Relaxed structures from a DFT study of an O vacancy holding one H in amorphous Ga-Zn oxide (Ga:Zn = 1:2)

They can include metastable forms and reference structures, such as a clean host or a free molecule. Learned potentials proposed many of the starting structures, and made any amorphous part.

A periodic cell (Ga24HO83Zn48, charge -1), relaxed in HSE06:
156
Lattice="12.6194 0 0 0 12.6194 0 0 0 12.6194" pbc="T T T"
O 3.05 0.013 0.096
O 3.075 3.222 0.209
Zn 1.923 1.666 0.322
Zn 3.456 7.724 0.278
Zn 11.832 10.36 0.328
Ga 9.829 0.667 0.391
O 1.598 8.494 0.43
Ga 2.416 10.849 0.442
Zn 8.709 10.087 0.505
O 8.192 12.469 0.521
H 6.602 9.185 0.803
Zn 4.721 0.493 1.022
Zn 7.656 7.515 0.973
O 11.939 3.699 1.094
O 2.344 6.021 1.058
O 9.474 8.163 1.13
Ga 5.154 9.723 1.306
Ga 6.064 3.612 1.456
O 11.826 6.987 1.546
Ga 3.136 4.486 1.588
Ga 1.093 7.186 1.657
O 0.773 1.123 1.758
O 4.921 5.004 1.863
O 10.271 1.428 2.002
O 5.388 1.995 1.992
Ga 11.967 2.174 2.129
O 4.412 8.207 2.122
O 11.775 9.772 2.103
O 5.362 11.422 2.088
O 2.066 10.88 2.221
Zn 11.423 5.155 2.263
Zn 7.285 11.937 2.296
Ga 10.737 8.337 2.473
O 8.389 10.303 2.497
O 7.505 3.774 2.567
O 7.305 6.919 2.755
Zn 5.269 6.544 3.02
Zn 1.616 12.598 3.024
O 2.775 3.594 3.124
Zn 0.811 9.748 3.09
O 9.831 5.303 3.439
O 1.522 7.737 3.409
O 7.952 0.545 3.526
Zn 4.19 2.334 3.512
Ga 8.012 5.3 3.472
Zn 8.019 8.64 3.562
O 3.364 0.622 3.741
O 0.122 5.334 3.732
Ga 9.686 1.092 3.793
Zn 7.285 2.293 3.842
O 11.959 2.622 3.88
Zn 3.443 8.441 3.877
Zn 4.295 11.546 3.881
Zn 1.057 3.651 3.999
O 10.031 8.68 4.133
Zn 9.52 10.77 4.085
O 10.667 12.255 4.189
Zn 10.61 3.888 4.529
O 6.577 8.916 4.747
Ga 0.802 6.622 4.829
O 4.454 7.037 4.822
O 3.356 10.118 4.804
O 9.153 2.505 4.917
O 6.828 5.362 4.883
O 0.398 9.667 4.925
O 1.2 12.182 4.947
O 5.677 2.308 4.978
O 5.755 11.868 5.213
Zn 2.28 1.081 5.436
Zn 6.293 7.151 5.553
Zn 11.961 12.305 5.568
O 1.62 2.854 5.692
Zn 11.387 9.019 5.658
Ga 1.804 10.474 5.723
Ga 6.677 10.406 5.779
O 8.507 10.658 5.825
O 2.032 5.829 5.931
Ga 5.455 0.812 6.096
Zn 6.157 3.928 6.051
O 12.179 7.278 6.112
O 11.076 4.038 6.404
Zn 2.777 4.16 6.426
Zn 3.436 7.046 6.561
O 3.697 0.859 6.73
O 11.157 10.716 6.711
Zn 12.557 2.792 6.765
Zn 9.34 3.128 6.929
O 12.09 0.963 6.955
Zn 11.285 5.808 7.069
O 2.152 8.498 7.054
O 4.487 3.829 7.198
O 7.375 7.138 7.216
O 7.633 4.011 7.327
Ga 9.453 10.786 7.392
O 6.292 9.929 7.513
O 1.7 11.059 7.51
O 6.082 1.106 7.785
Ga 0.667 7.809 7.967
Ga 7.917 5.61 8.117
Zn 3.036 12.312 8.097
Ga 7.411 8.643 8.204
Zn 12.469 10.94 8.237
Zn 4.384 2.128 8.332
O 9.737 5.802 8.319
O 4.223 6.664 8.278
O 9.258 12.32 8.303
Zn 10.866 0.768 8.373
O 0.901 3.175 8.467
O 0.052 6.147 8.477
O 12.079 9.054 8.57
Zn 2.683 9.618 8.623
Zn 7.53 0.355 8.725
O 9.922 2.416 8.663
Zn 5.013 4.976 8.7
O 9.058 9.402 8.67
Zn 5.603 10.472 9.293
Ga 0.684 4.709 9.414
O 3.808 11.005 9.439
O 2.982 1.086 9.482
Zn 1.073 1.558 9.45
O 12.383 12.478 9.507
O 6.676 5.706 9.592
O 1.788 8.282 9.713
Zn 3.077 6.847 9.835
Zn 10.669 8.58 9.763
O 6.614 8.721 9.899
O 4.801 3.314 9.972
Ga 10.356 5.397 10.016
O 7.067 11.466 10.015
O 2.265 5.112 10.189
Ga 9.178 2.53 10.295
O 7.546 1.662 10.357
O 11.858 4.482 10.55
O 9.052 4.297 10.709
Ga 6.015 7.177 10.682
Zn 8.192 9.976 10.727
O 10.119 7.008 10.769
Zn 3.745 12.525 10.858
Ga 5.966 2.382 11.044
Zn 3.291 3.879 11.103
O 4.329 7.057 11.306
Zn 0.88 8.907 11.255
Ga 12.521 12.491 11.35
O 0.57 1.621 11.446
Zn 7.486 4.988 11.432
O 11.601 9.06 11.532
Zn 7.173 12.54 11.563
O 5.378 0.754 11.701
O 10.192 1.897 11.685
Zn 11.783 3.091 11.89
O 0.96 11 11.882
O 7.082 6.694 12.081
O 6.497 3.584 12.303
Zn 10.806 7.524 12.435
O 11.114 12.078 12.452
O 3.938 9.921 12.575

A periodic cell (Ga24HO83Zn48, charge +1), relaxed in r2SCAN:
156
Lattice="12.6194 0 0 0 12.6194 0 0 0 12.6194" pbc="T T T"
O 3.095 12.576 0.069
O 8.379 12.088 0.242
Ga 9.893 0.519 0.303
Zn 2.011 1.661 0.311
O 3.152 3.226 0.254
Zn 11.861 10.323 0.304
Zn 3.542 7.491 0.412
O 1.75 8.536 0.412
Ga 2.539 10.75 0.426
Zn 4.781 0.458 0.96
O 11.918 3.721 1.013
Zn 7.452 7.886 1.005
Zn 8.157 10.316 0.958
O 2.272 5.994 1.093
O 9.397 8.633 1.099
Ga 5.469 9.633 1.249
Ga 6.018 3.564 1.442
O 11.732 7.087 1.502
Ga 3.115 4.481 1.649
Ga 1.04 7.253 1.586
O 0.844 1.171 1.761
O 10.298 1.368 1.879
O 4.912 4.988 1.908
O 5.397 1.927 2.01
Ga 11.964 2.171 2.017
O 4.51 8.182 2.084
O 11.913 9.852 2.109
O 5.275 11.376 2.087
Zn 11.382 5.196 2.153
O 2.232 10.866 2.246
Ga 10.739 8.523 2.423
O 7.517 3.756 2.486
O 7.4 6.926 2.715
O 8.041 10.547 2.966
Zn 1.577 12.602 3.036
Zn 5.376 6.464 3.119
Zn 0.913 9.764 3.137
Zn 6.744 12.161 3.078
O 2.768 3.567 3.179
H 7.415 9.894 3.342
O 8.07 0.722 3.438
Ga 8.023 5.258 3.379
O 9.838 5.389 3.411
O 1.484 7.7 3.359
Zn 4.183 2.287 3.497
O 0.027 5.192 3.693
Zn 4.015 11.376 3.696
O 3.362 0.584 3.786
Ga 9.841 1.22 3.75
O 11.825 2.511 3.814
Zn 3.434 8.349 3.805
Zn 7.392 2.421 3.917
Zn 0.996 3.513 3.941
Zn 8.317 8.059 4.019
O 10.059 8.789 4.123
O 10.69 12.304 4.229
Zn 9.513 10.86 4.326
Zn 10.741 4.034 4.509
Ga 0.69 6.563 4.738
O 6.74 8.841 4.734
O 6.772 5.396 4.785
O 4.459 7.03 4.845
O 3.355 9.988 4.835
O 9.201 2.643 4.879
O 0.403 9.612 4.945
O 5.718 2.277 4.976
O 5.795 11.806 4.966
O 1.224 12.111 4.967
Zn 2.305 1.016 5.457
O 1.607 2.785 5.648
Zn 11.992 12.294 5.609
Zn 6.203 7.141 5.705
O 1.971 5.834 5.828
Zn 11.441 9.001 5.796
Ga 1.816 10.345 5.792
Ga 6.679 10.357 5.769
O 11.987 7.177 5.901
Ga 5.46 0.729 5.985
Zn 6.114 3.967 5.995
O 8.459 10.782 5.958
Zn 2.75 4.187 6.259
O 11.131 4.04 6.428
Zn 3.363 7.006 6.54
O 3.766 0.853 6.777
Zn 12.59 2.791 6.768
Zn 9.339 3.268 6.832
O 11.125 10.705 6.752
O 12.109 0.968 7.008
O 4.429 3.823 7.124
Zn 11.279 5.849 7.08
O 2.161 8.501 7.091
O 7.585 4.058 7.275
O 7.213 7.191 7.357
O 6.157 9.959 7.476
Ga 9.421 10.693 7.527
O 6.309 0.555 7.616
O 1.706 11.008 7.551
Zn 2.947 12.306 8.104
Ga 7.867 5.643 8.155
Ga 0.79 7.843 8.202
Zn 3.922 2.318 8.286
O 9.713 5.728 8.309
O 4.109 6.552 8.256
Zn 12.47 10.899 8.28
Zn 10.883 0.67 8.392
Zn 7.993 0.908 8.371
O 1.076 3.179 8.405
Ga 7.191 8.73 8.434
O 9.582 2.212 8.528
O 0.095 6.167 8.453
O 12.068 9.019 8.594
O 8.99 9.215 8.581
Zn 2.889 9.61 8.599
Zn 5.845 11.547 8.58
O 9.331 12.165 8.576
Zn 5.022 4.944 8.686
Zn 1.001 1.57 9.426
Ga 0.718 4.694 9.369
O 3.972 11.029 9.41
O 2.921 1.073 9.451
O 12.456 12.465 9.509
O 6.69 5.555 9.671
Zn 10.54 8.58 9.707
O 1.909 8.327 9.76
O 4.711 3.308 9.925
Zn 3.129 6.806 9.899
O 6.145 8.513 9.935
Ga 10.36 5.395 10.015
O 6.656 11.171 10.245
O 7.514 1.656 10.284
Ga 9.169 2.517 10.31
O 2.176 5.162 10.312
O 11.819 4.334 10.377
Zn 3.784 0.003 10.835
O 9.109 4.262 10.774
Ga 6.025 6.94 10.81
O 10.072 7.001 10.768
Zn 5.244 10.021 10.816
Ga 5.939 2.417 10.985
Zn 3.329 4.024 11.196
Zn 0.887 8.93 11.257
O 0.639 1.622 11.442
O 4.326 6.723 11.444
Ga 0.058 12.451 11.35
Zn 7.245 12.507 11.375
O 11.593 9.074 11.482
O 10.231 1.783 11.589
Zn 7.635 4.973 11.645
O 5.411 0.792 11.683
Zn 11.798 3.041 11.828
O 1.099 10.936 11.84
O 7.201 6.704 12.201
O 6.466 3.59 12.285
Zn 10.616 7.672 12.424
O 4.189 9.91 12.46
O 11.299 12.064 12.464

A periodic cell (Ga24HO83Zn48, charge +1), relaxed in HSE06:
156
Lattice="12.6194 0 0 0 12.6194 0 0 0 12.6194" pbc="T T T"
O 3.099 12.601 0.065
O 8.398 12.087 0.229
Ga 9.898 0.525 0.302
Zn 1.997 1.672 0.313
O 3.134 3.24 0.255
Zn 11.87 10.342 0.298
Zn 3.53 7.484 0.424
O 1.74 8.518 0.426
Ga 2.549 10.79 0.427
Zn 4.798 0.461 0.955
O 11.893 3.717 1.021
Zn 7.471 7.857 1.001
Zn 8.158 10.322 0.956
O 2.27 5.989 1.111
O 9.396 8.637 1.097
Ga 5.458 9.642 1.246
Ga 6.011 3.577 1.436
O 11.729 7.091 1.506
Ga 1.036 7.24 1.599
Ga 3.117 4.48 1.656
O 0.838 1.186 1.766
O 10.31 1.356 1.884
O 4.91 4.995 1.906
O 5.378 1.951 1.997
Ga 11.96 2.179 2.029
O 4.516 8.19 2.082
O 11.908 9.859 2.1
O 5.262 11.379 2.087
Zn 11.381 5.198 2.169
O 2.223 10.885 2.239
Ga 10.744 8.53 2.408
O 7.506 3.762 2.477
O 7.411 6.913 2.718
Zn 1.575 0 3.036
O 8.03 10.526 2.974
Zn 5.376 6.47 3.121
Zn 0.909 9.761 3.122
Zn 6.734 12.116 3.118
O 2.782 3.576 3.189
O 8.043 0.728 3.349
H 7.415 9.867 3.347
Ga 8.02 5.247 3.381
O 9.83 5.359 3.423
O 1.482 7.716 3.359
Zn 4.185 2.284 3.495
Ga 9.794 1.181 3.726
O 0.062 5.221 3.662
Zn 3.995 11.38 3.68
O 3.359 0.589 3.8
O 11.858 2.535 3.814
Zn 3.437 8.349 3.81
Zn 7.377 2.408 3.887
Zn 1.007 3.538 3.949
Zn 8.332 8.04 4.015
O 10.068 8.78 4.106
O 10.659 12.293 4.226
Zn 9.519 10.82 4.331
Zn 10.714 3.987 4.508
Ga 0.697 6.57 4.734
O 6.771 8.832 4.747
O 6.777 5.389 4.786
O 3.338 9.999 4.825
O 9.189 2.595 4.867
O 4.469 7.043 4.852
O 0.403 9.636 4.937
O 5.731 2.26 4.984
O 5.806 11.792 4.981
O 1.213 12.134 4.967
Zn 2.308 1.029 5.465
Zn 11.972 12.305 5.596
O 1.607 2.796 5.661
Zn 6.217 7.136 5.705
O 1.985 5.841 5.809
Zn 11.464 8.995 5.798
Ga 6.693 10.344 5.775
Ga 1.807 10.384 5.771
O 11.981 7.167 5.882
Ga 5.465 0.716 5.991
Zn 6.122 3.955 5.998
O 8.463 10.783 5.964
Zn 2.753 4.196 6.257
O 11.114 4.038 6.42
Zn 3.355 7.015 6.55
O 3.775 0.844 6.778
Zn 12.58 2.786 6.771
Zn 9.338 3.255 6.833
O 11.124 10.698 6.753
O 12.078 0.969 6.999
O 4.433 3.82 7.125
Zn 11.282 5.845 7.076
O 2.149 8.494 7.105
O 7.593 4.062 7.272
O 7.22 7.182 7.366
O 6.169 9.943 7.475
Ga 9.426 10.689 7.528
O 1.715 11.012 7.537
O 6.311 0.538 7.618
Zn 2.96 12.301 8.111
Ga 7.874 5.638 8.158
Ga 0.791 7.847 8.223
Zn 3.95 2.305 8.284
O 9.714 5.732 8.316
O 4.105 6.546 8.262
Zn 12.48 10.9 8.269
Zn 10.878 0.663 8.4
Zn 7.991 0.894 8.385
O 1.03 3.185 8.423
O 0.102 6.169 8.445
Ga 7.2 8.719 8.435
O 9.573 2.202 8.534
O 12.072 9.022 8.598
O 8.99 9.216 8.579
Zn 2.879 9.608 8.592
Zn 5.852 11.522 8.581
O 9.33 12.154 8.576
Zn 5.022 4.94 8.684
O 2.924 1.075 9.447
Zn 1.01 1.579 9.442
Ga 0.707 4.704 9.378
O 3.974 11.027 9.404
O 12.46 12.466 9.507
O 6.689 5.556 9.665
Zn 10.543 8.591 9.715
O 1.91 8.331 9.769
O 4.716 3.298 9.931
Zn 3.125 6.803 9.904
O 6.161 8.509 9.935
Ga 10.354 5.405 10.021
O 7.515 1.661 10.288
Ga 9.166 2.52 10.309
O 2.176 5.155 10.306
O 6.652 11.171 10.253
O 11.819 4.367 10.401
Zn 3.793 0.011 10.833
O 9.107 4.263 10.761
Ga 6.026 6.939 10.806
O 10.081 7.008 10.772
Zn 5.249 10.01 10.815
Ga 5.944 2.415 10.989
Zn 3.328 4.018 11.192
Zn 0.903 8.93 11.281
Ga 0.057 12.456 11.343
O 0.63 1.623 11.443
O 4.33 6.751 11.442
Zn 7.254 12.506 11.371
O 11.604 9.08 11.488
O 10.219 1.796 11.596
Zn 7.631 4.965 11.636
O 5.421 0.792 11.681
Zn 11.786 3.055 11.834
O 1.103 10.95 11.851
O 7.201 6.696 12.188
O 6.461 3.59 12.283
Zn 10.63 7.681 12.423
O 11.298 12.075 12.449
O 4.183 9.939 12.462

A periodic cell (Ga24HO83Zn48, charge +1), relaxed in r2SCAN:
156
Lattice="12.6194 0 0 0 12.6194 0 0 0 12.6194" pbc="T T T"
O 3.255 0.08 0.137
H 6.06 6.382 0.072
O 8.557 12.077 0.088
Ga 10.004 0.589 0.248
O 3.238 3.235 0.245
Zn 2.064 1.698 0.314
Zn 11.895 10.375 0.304
Ga 2.614 10.942 0.443
Zn 3.429 7.684 0.461
O 1.564 8.461 0.581
O 11.936 3.781 0.975
O 2.335 6.012 1.031
Zn 7.445 8.069 0.97
O 9.409 8.601 1.025
Zn 8.458 10.42 1.022
Zn 4.874 0.617 1.234
Ga 5.489 9.667 1.255
Ga 6.138 3.77 1.436
O 11.696 7.082 1.513
Ga 3.238 4.553 1.58
O 0.842 1.238 1.713
O 5.002 5.196 1.784
Ga 1.037 7.033 1.817
O 10.336 1.43 1.864
Ga 11.992 2.264 2.034
O 5.48 2.202 2.149
O 11.818 9.9 2.108
O 5.295 11.403 2.106
Zn 11.377 5.194 2.208
O 4.501 8.269 2.157
O 2.227 10.954 2.242
Ga 10.718 8.489 2.418
O 7.601 3.916 2.523
O 7.384 7.043 2.698
O 8.233 10.438 2.931
Zn 1.573 0.066 2.992
Zn 0.915 9.713 2.979
O 7.924 0.742 3.1
O 2.873 3.716 3.142
Zn 5.375 6.615 3.106
Zn 6.895 11.831 3.175
Ga 8.065 5.439 3.426
O 0.378 5.568 3.369
O 9.894 5.408 3.483
O 1.655 7.811 3.46
Ga 9.629 1.107 3.619
Zn 4.182 2.42 3.584
O 3.401 0.659 3.718
Zn 7.217 2.394 3.701
Zn 8.083 8.598 3.713
Zn 4.03 11.434 3.657
O 11.995 2.845 3.755
Zn 1.121 3.786 3.902
Zn 3.531 8.463 3.942
O 10.07 8.729 4.128
O 10.681 12.361 4.142
Zn 9.684 10.778 4.225
Zn 10.522 3.874 4.469
O 9.116 2.491 4.832
O 6.823 5.451 4.837
Ga 0.895 6.652 4.82
O 0.376 9.72 4.83
O 4.462 7.03 4.934
O 6.593 8.884 4.85
O 3.364 10.14 4.886
O 1.157 12.272 4.897
O 5.717 2.299 5.023
O 5.883 11.857 5.002
Zn 2.352 1.077 5.418
O 1.576 2.801 5.547
Ga 1.741 10.587 5.618
Zn 11.913 12.361 5.577
Zn 6.28 7.171 5.697
Zn 11.463 9.014 5.704
Ga 6.772 10.412 5.78
O 2.014 5.671 5.931
O 8.561 10.815 5.861
Ga 5.442 0.736 5.987
Zn 6.126 3.994 5.973
O 12.177 7.223 6.018
O 11.051 4.016 6.364
Zn 12.53 2.757 6.599
Zn 2.598 3.981 6.636
Zn 3.445 6.839 6.624
O 11.161 10.756 6.7
O 3.732 0.722 6.755
Zn 9.287 3.192 6.809
O 12.012 0.997 6.988
Zn 11.245 5.824 6.969
O 2.134 8.208 7.082
O 4.448 3.73 7.196
O 7.576 4.067 7.287
O 7.197 7.25 7.42
O 1.672 10.944 7.443
Ga 9.461 10.74 7.463
O 6.433 10.166 7.556
O 6.142 0.745 7.756
Ga 7.895 5.674 8.105
Ga 0.639 7.735 8.082
O 1.159 3.135 8.241
O 9.725 5.817 8.246
Zn 12.488 10.864 8.235
Zn 2.958 12.139 8.177
Zn 4.364 2.024 8.304
Zn 10.872 0.669 8.435
Zn 7.93 0.939 8.438
Ga 7.323 8.806 8.436
Zn 2.807 9.377 8.411
O 9.562 2.215 8.521
O 12.582 6.069 8.491
O 12.004 8.992 8.479
O 9.266 12.189 8.546
O 4.278 6.586 8.601
O 9.085 9.292 8.597
Zn 5.707 11.569 8.601
Zn 5.035 4.773 8.708
O 3.943 10.66 9.126
Ga 0.674 4.573 9.276
Zn 1.215 1.54 9.353
O 3.141 0.936 9.503
O 12.542 12.475 9.452
O 6.682 5.629 9.621
O 1.724 8.253 9.744
Zn 10.59 8.625 9.742
Ga 10.436 5.443 9.926
O 4.823 3.215 9.968
O 6.279 8.689 9.966
Zn 2.813 6.737 10.085
Ga 5.523 7.05 10.103
O 2.182 4.954 10.201
O 7.572 1.697 10.343
Ga 9.214 2.604 10.299
O 11.787 4.224 10.28
O 5.865 11.7 10.507
O 9.083 4.373 10.639
Zn 4.967 9.963 10.748
O 10.114 7.002 10.78
Zn 4.2 0.205 11.002
Ga 6.116 2.582 11.131
Zn 3.31 3.81 11.111
Ga 0.176 12.478 11.294
O 0.77 1.662 11.354
Zn 7.648 5.27 11.409
O 4.232 6.985 11.402
Zn 0.933 8.903 11.375
O 11.609 9.141 11.463
Zn 7.188 12.591 11.533
O 10.299 1.864 11.552
Zn 11.895 3.054 11.82
O 1.19 10.973 11.852
O 5.618 1.124 12.094
O 6.605 3.874 12.289
O 6.866 6.756 12.293
Zn 10.761 7.659 12.423
O 11.432 12.153 12.447
O 4.105 9.887 12.51

A periodic cell (Ga24HO83Zn48, charge +1), relaxed in HSE06:
156
Lattice="12.6194 0 0 0 12.6194 0 0 0 12.6194" pbc="T T T"
H 6.035 6.428 0.006
O 3.255 0.094 0.129
O 8.559 12.078 0.08
Ga 9.998 0.59 0.247
O 3.221 3.239 0.247
Zn 2.05 1.7 0.318
Zn 11.879 10.396 0.308
Ga 2.622 10.965 0.444
Zn 3.428 7.678 0.479
O 1.565 8.442 0.6
O 11.91 3.775 0.965
O 2.343 6.006 1.034
Zn 7.468 8.031 0.973
O 9.408 8.611 1.023
Zn 8.409 10.42 1.015
Zn 4.885 0.619 1.219
Ga 5.487 9.683 1.257
Ga 6.135 3.776 1.437
O 11.69 7.085 1.515
Ga 3.237 4.546 1.585
O 0.833 1.251 1.723
O 4.996 5.187 1.797
Ga 1.035 7.006 1.826
O 10.335 1.42 1.864
Ga 11.98 2.27 2.028
O 5.478 2.206 2.137
O 11.821 9.899 2.101
O 5.293 11.415 2.109
Zn 11.369 5.195 2.202
O 4.515 8.278 2.155
O 2.221 10.966 2.235
Ga 10.718 8.496 2.406
O 7.591 3.922 2.523
O 7.39 7.037 2.709
O 8.217 10.443 2.927
Zn 1.564 0.071 2.994
Zn 0.92 9.701 2.963
O 7.921 0.743 3.092
O 2.88 3.711 3.143
Zn 5.38 6.619 3.101
Zn 6.889 11.834 3.193
O 0.4 5.571 3.32
Ga 8.066 5.433 3.43
O 9.888 5.385 3.478
O 1.654 7.807 3.456
Ga 9.62 1.105 3.615
Zn 4.189 2.41 3.573
Zn 4.014 11.441 3.646
O 3.39 0.663 3.731
Zn 7.221 2.393 3.694
O 11.996 2.871 3.735
Zn 8.084 8.605 3.709
Zn 1.128 3.783 3.895
Zn 3.528 8.458 3.938
O 10.067 8.74 4.106
O 10.664 12.364 4.146
Zn 9.673 10.778 4.216
Zn 10.521 3.865 4.482
O 9.117 2.482 4.829
O 6.834 5.447 4.843
Ga 0.874 6.644 4.793
O 0.386 9.724 4.82
O 4.475 7.041 4.94
O 6.615 8.881 4.87
O 3.354 10.142 4.872
O 1.15 12.278 4.901
O 5.726 2.292 5.024
O 5.893 11.852 5.017
Zn 2.348 1.078 5.425
O 1.568 2.799 5.554
Ga 1.738 10.598 5.605
Zn 11.901 12.355 5.575
Zn 6.3 7.169 5.697
Zn 11.478 8.995 5.679
Ga 6.785 10.411 5.788
O 2.011 5.671 5.888
O 12.115 7.183 5.915
O 8.568 10.814 5.865
Ga 5.447 0.733 5.988
Zn 6.135 3.984 5.974
O 11.05 4.016 6.372
Zn 12.528 2.751 6.616
Zn 2.597 3.991 6.612
Zn 3.416 6.848 6.594
O 11.168 10.732 6.703
O 3.74 0.719 6.751
Zn 9.296 3.197 6.819
O 11.987 0.994 6.983
Zn 11.249 5.834 6.968
O 2.12 8.183 7.132
O 4.442 3.731 7.195
O 7.582 4.072 7.288
O 7.202 7.246 7.435
O 1.687 10.935 7.432
Ga 9.47 10.735 7.459
O 6.452 10.162 7.559
O 6.146 0.737 7.751
Ga 7.902 5.673 8.108
Ga 0.674 7.748 8.202
Zn 12.503 10.862 8.221
Zn 2.975 12.132 8.167
Zn 4.361 2.022 8.297
O 1.146 3.139 8.26
O 9.727 5.811 8.256
Zn 10.866 0.665 8.442
Zn 7.934 0.937 8.44
Ga 7.336 8.805 8.438
Zn 2.82 9.38 8.414
O 9.555 2.211 8.53
O 12.608 6.073 8.47
O 12.024 8.995 8.515
O 9.265 12.182 8.536
O 4.281 6.578 8.62
O 9.091 9.298 8.599
Zn 5.721 11.56 8.602
Zn 5.034 4.766 8.709
O 3.956 10.661 9.124
Ga 0.67 4.581 9.282
Zn 1.219 1.544 9.366
O 3.141 0.931 9.494
O 12.546 12.474 9.451
O 6.685 5.626 9.617
O 1.75 8.253 9.795
Zn 10.586 8.641 9.758
Ga 10.422 5.444 9.936
O 4.817 3.214 9.975
O 6.285 8.683 9.957
Zn 2.838 6.723 10.12
Ga 5.527 7.049 10.082
O 2.166 4.957 10.222
O 7.565 1.707 10.341
Ga 9.204 2.606 10.302
O 11.786 4.247 10.283
O 5.871 11.697 10.506
O 9.083 4.37 10.651
O 10.13 7.004 10.782
Zn 4.987 9.961 10.755
Zn 4.201 0.198 10.994
Ga 6.109 2.579 11.131
Zn 3.306 3.81 11.114
Ga 0.173 12.477 11.288
O 0.762 1.657 11.355
Zn 7.63 5.252 11.408
O 4.267 6.998 11.414
Zn 0.933 8.915 11.414
O 11.611 9.147 11.479
Zn 7.194 12.597 11.522
O 10.282 1.866 11.554
Zn 11.878 3.059 11.81
O 1.191 10.985 11.864
O 5.62 1.119 12.081
O 6.592 3.864 12.292
O 6.88 6.754 12.286
Zn 10.762 7.664 12.427
O 11.424 12.164 12.431
O 4.109 9.91 12.514

A periodic cell (Ga24HO83Zn48, charge +1), relaxed in r2SCAN:
156
Lattice="12.6194 0 0 0 12.6194 0 0 0 12.6194" pbc="T T T"
O 3.146 0.151 0.091
O 3.205 3.206 0.234
Zn 11.95 10.335 0.239
Ga 9.95 0.623 0.273
Zn 1.939 1.754 0.292
Ga 2.447 11.053 0.292
O 8.508 12.075 0.266
Zn 3.379 7.599 0.393
O 1.48 8.319 0.509
O 11.939 3.709 1.004
O 9.505 8.53 0.989
Zn 8.979 10.381 0.965
O 2.378 5.936 1.05
Zn 7.907 7.451 1.072
O 5.768 11.575 1.146
Zn 4.71 0.777 1.167
Ga 6.179 3.743 1.483
O 11.683 7.002 1.513
Ga 3.252 4.468 1.617
Ga 4.719 10.033 1.595
O 0.803 1.125 1.71
Ga 1.037 6.923 1.801
O 10.285 1.43 1.91
O 4.998 5.106 1.865
O 4.451 8.228 2.044
O 11.805 9.876 2.047
Ga 11.99 2.195 2.078
O 2.293 10.853 2.115
O 5.51 2.167 2.192
Zn 11.357 5.104 2.231
Ga 10.789 8.418 2.439
Zn 7.079 11.889 2.488
O 7.603 3.869 2.626
O 8.214 10.328 2.74
O 7.391 6.968 2.809
Zn 0.923 9.695 2.918
Zn 1.69 12.6 2.946
Zn 5.329 6.611 3.044
O 2.852 3.562 3.126
H 5.062 10.408 3.153
O 0.4 5.533 3.276
O 7.902 0.626 3.372
O 1.611 7.804 3.415
O 9.896 5.372 3.518
Ga 8.064 5.354 3.594
O 3.472 0.569 3.683
Ga 9.634 1.097 3.693
Zn 4.225 2.373 3.663
Zn 7.211 2.342 3.8
O 12.012 2.833 3.776
Zn 8.04 8.609 3.77
Zn 3.477 8.43 3.933
Zn 1.147 3.793 3.959
O 10.031 8.717 4.076
Zn 9.609 10.769 4.141
Zn 4.209 11.477 4.132
O 10.681 12.307 4.099
Zn 10.547 3.845 4.523
O 0.28 9.745 4.74
Ga 0.813 6.64 4.757
O 4.459 6.996 4.82
O 1.184 12.23 4.842
O 9.126 2.486 4.878
O 6.561 8.883 4.902
O 6.865 5.425 4.993
O 3.276 10.04 4.977
O 5.711 2.307 5.1
O 5.824 11.885 5.205
Zn 2.323 1.043 5.418
Zn 11.925 12.3 5.526
O 1.6 2.777 5.578
Ga 1.642 10.521 5.623
Zn 6.217 7.162 5.745
Zn 11.421 8.994 5.684
O 1.938 5.58 5.765
O 12.022 7.167 5.83
Ga 6.775 10.433 5.804
O 8.58 10.735 5.803
Ga 5.447 0.788 6.136
Zn 6.11 3.989 6.101
O 11.061 4 6.406
Zn 3.334 6.765 6.473
Zn 12.549 2.753 6.627
Zn 2.612 3.979 6.667
O 11.155 10.715 6.694
O 3.689 0.749 6.771
O 12.04 0.967 6.912
Zn 9.286 3.227 6.886
Zn 11.237 5.837 6.955
O 2.01 8.203 6.954
O 4.445 3.733 7.252
O 7.576 4.059 7.403
O 7.196 7.258 7.439
Ga 9.438 10.69 7.434
O 1.626 10.947 7.43
O 6.518 10.22 7.609
O 6.087 0.781 7.898
Ga 7.88 5.701 8.171
O 9.728 5.813 8.248
O 4.147 6.534 8.208
Ga 0.686 7.758 8.182
Zn 2.863 9.351 8.203
Zn 12.46 10.85 8.244
Zn 2.943 12.139 8.151
Zn 10.852 0.653 8.326
O 1.181 3.175 8.267
Zn 4.323 2.097 8.384
O 12.618 6.076 8.43
Zn 7.907 0.901 8.541
O 9.615 2.194 8.533
Ga 7.286 8.79 8.481
O 12.005 8.977 8.506
O 9.25 12.175 8.458
O 9.073 9.265 8.602
Zn 5.035 4.931 8.741
Zn 5.72 11.561 8.684
O 3.932 10.622 9.027
Ga 0.762 4.645 9.3
Zn 1.174 1.561 9.353
O 12.471 12.498 9.41
O 3.083 0.953 9.485
O 6.686 5.692 9.707
O 1.826 8.255 9.69
Zn 10.556 8.595 9.725
Zn 3.12 6.811 9.832
Ga 10.485 5.42 9.897
O 4.831 3.325 9.999
O 6.288 8.761 10.04
O 2.259 5.097 10.208
O 7.576 1.755 10.321
Ga 9.222 2.573 10.295
O 11.882 4.28 10.308
O 5.718 11.664 10.603
O 9.181 4.339 10.656
Zn 4.805 9.917 10.721
O 10.19 6.966 10.774
Ga 6.012 7.125 10.786
Zn 4.141 0.277 10.968
Ga 6.153 2.617 11.092
Zn 3.324 3.912 11.143
Ga 0.003 12.515 11.248
O 0.678 1.657 11.342
Zn 0.944 8.785 11.302
O 4.292 7.11 11.355
O 11.632 9.094 11.426
Zn 7.758 5.169 11.492
O 10.297 1.86 11.581
Zn 11.86 3.089 11.82
O 1.041 10.994 11.76
O 5.515 1.223 12.043
Zn 6.806 12.31 12.024
O 7.201 6.843 12.149
O 6.694 3.819 12.354
Zn 10.931 7.557 12.387
O 11.296 12.09 12.422
O 3.893 9.911 12.496
